Relaxed surfaces of BIr36Zn36 (P3m1)

Miller indices refer to the conventional cell with roughly a = 8.3 Å, c = 16.7 Å. A slab's termination, or an adsorbate's site, needn't be the most stable one. Unless it was free, the lattice is the bulk crystal's, which may come from another functional.

A (10-10) slab with OH added as an adsorbate (B2HIr72OZn72), relaxed in RPBE with the first 73 atoms held:
148
Lattice="8.4742 0 0 0 16.983 0 0 0 27.4964" pbc="T T F"
Zn 1.42 2.145 5.908
Zn 4.237 2.147 5.916
Zn 7.054 2.145 5.908
Zn 1.42 6.396 5.946
Zn 4.237 6.38 5.947
Zn 7.054 6.396 5.946
Zn 4.237 10.615 5.939
Zn 1.418 14.853 5.931
Zn 4.237 14.851 5.912
Zn 7.056 14.853 5.931
Zn 1.417 10.616 5.952
Zn 7.058 10.616 5.952
Ir 0 0.005 6.719
Ir 2.83 0.007 6.775
Ir 5.644 0.007 6.775
Ir 0 4.29 6.783
Ir 2.824 4.259 6.8
Ir 5.65 4.259 6.8
Ir 0 8.511 6.809
Ir 2.829 8.501 6.812
Ir 5.646 8.501 6.812
Ir 0 12.74 6.802
Ir 2.824 12.73 6.796
Ir 5.65 12.73 6.796
Zn 0 2.196 8.246
Zn 0 14.862 8.349
Zn 2.848 2.149 8.358
Zn 5.626 2.149 8.358
Zn 0 6.396 8.377
Zn 2.832 6.379 8.393
Zn 5.642 6.379 8.393
Zn 0 10.63 8.386
Zn 2.838 10.623 8.392
Zn 5.636 10.623 8.392
Zn 2.869 14.826 8.357
Zn 5.605 14.826 8.357
Ir 1.496 16.934 9.111
Ir 6.978 16.934 9.111
Ir 4.237 0.001 9.169
Ir 1.41 4.292 9.176
Ir 4.237 4.261 9.181
Ir 7.065 4.292 9.176
Ir 1.426 8.51 9.169
Ir 4.237 8.504 9.189
Ir 7.049 8.51 9.169
Ir 1.427 12.741 9.169
Ir 4.237 12.722 9.2
Ir 7.047 12.741 9.169
B 0 0.97 10.006
Zn 4.237 2.161 10.807
Zn 1.406 6.401 10.818
Zn 4.237 6.412 10.831
Zn 7.068 6.401 10.818
Zn 1.386 10.629 10.807
Zn 7.088 10.629 10.807
Zn 1.42 14.878 10.826
Zn 4.237 14.85 10.833
Zn 7.054 14.878 10.826
Zn 1.53 2.212 10.89
Zn 6.945 2.212 10.89
Zn 4.237 10.62 10.86
Ir 0 4.297 11.623
Ir 2.846 4.302 11.65
Ir 5.628 4.302 11.65
Ir 2.774 8.517 11.608
Ir 5.7 8.517 11.608
Ir 2.774 12.742 11.608
Ir 5.7 12.742 11.608
Ir 2.883 0.019 11.671
Ir 5.591 0.019 11.671
Ir 0 8.514 11.689
Ir 0 12.743 11.685
Ir 0 16.947 11.748
Zn 2.802 2.139 13.302
Zn 5.672 2.139 13.302
Zn 0 2.164 13.347
Zn 0 6.374 13.314
Zn 2.831 6.413 13.297
Zn 5.643 6.413 13.297
Zn 0 10.63 13.339
Zn 2.84 10.625 13.281
Zn 5.634 10.625 13.281
Zn 2.819 14.856 13.311
Zn 5.655 14.856 13.311
Zn 0 14.837 13.384
Ir 4.237 0 14.016
Ir 1.431 4.274 14.048
Ir 4.237 4.268 14.004
Ir 7.044 4.274 14.048
Ir 1.42 8.509 14.034
Ir 7.054 8.509 14.034
Ir 1.436 12.732 14.042
Ir 7.038 12.732 14.042
Ir 1.411 0.016 14.08
Ir 7.063 0.016 14.08
Ir 4.237 8.518 14.064
Ir 4.237 12.752 14.065
Zn 4.237 2.091 15.646
Zn 1.368 2.061 15.885
Zn 7.106 2.061 15.885
Zn 1.412 6.317 15.871
Zn 4.237 6.279 15.894
Zn 7.062 6.317 15.871
Zn 1.424 10.554 15.879
Zn 4.237 10.567 15.89
Zn 7.05 10.554 15.879
Zn 1.403 14.805 15.891
Zn 7.072 14.805 15.891
Zn 4.237 14.863 15.906
Ir 0 4.206 16.428
Ir 2.797 4.173 16.402
Ir 5.677 4.173 16.402
Ir 0 8.441 16.428
Ir 2.839 8.431 16.414
Ir 5.636 8.431 16.414
Ir 0 12.669 16.43
Ir 2.832 12.704 16.426
Ir 5.642 12.704 16.426
Ir 0 16.9 16.53
Ir 2.786 16.978 16.486
Ir 5.688 16.978 16.486
B 4.237 1.031 17.754
Ir 4.237 2.97 18.282
Ir 1.446 3.181 18.45
Ir 7.028 3.181 18.45
Ir 1.386 7.536 18.458
Ir 4.237 7.474 18.455
Ir 7.089 7.536 18.458
Ir 1.416 11.84 18.483
Ir 7.058 11.84 18.483
Ir 4.237 11.85 18.491
Ir 4.237 16.106 18.58
Ir 1.429 16.157 18.605
Ir 7.046 16.157 18.605
Zn 0 5.331 18.94
Zn 2.795 5.358 18.884
Zn 5.679 5.358 18.884
Zn 2.839 9.677 18.911
Zn 5.635 9.677 18.911
Zn 0 14.007 18.925
Zn 0 9.701 18.962
Zn 2.797 13.97 19.041
Zn 5.677 13.97 19.041
Zn 0 1.207 19.322
Zn 2.745 1.171 19.776
Zn 5.729 1.171 19.776
O 4.237 1.287 21.18
H 4.237 2.168 21.593
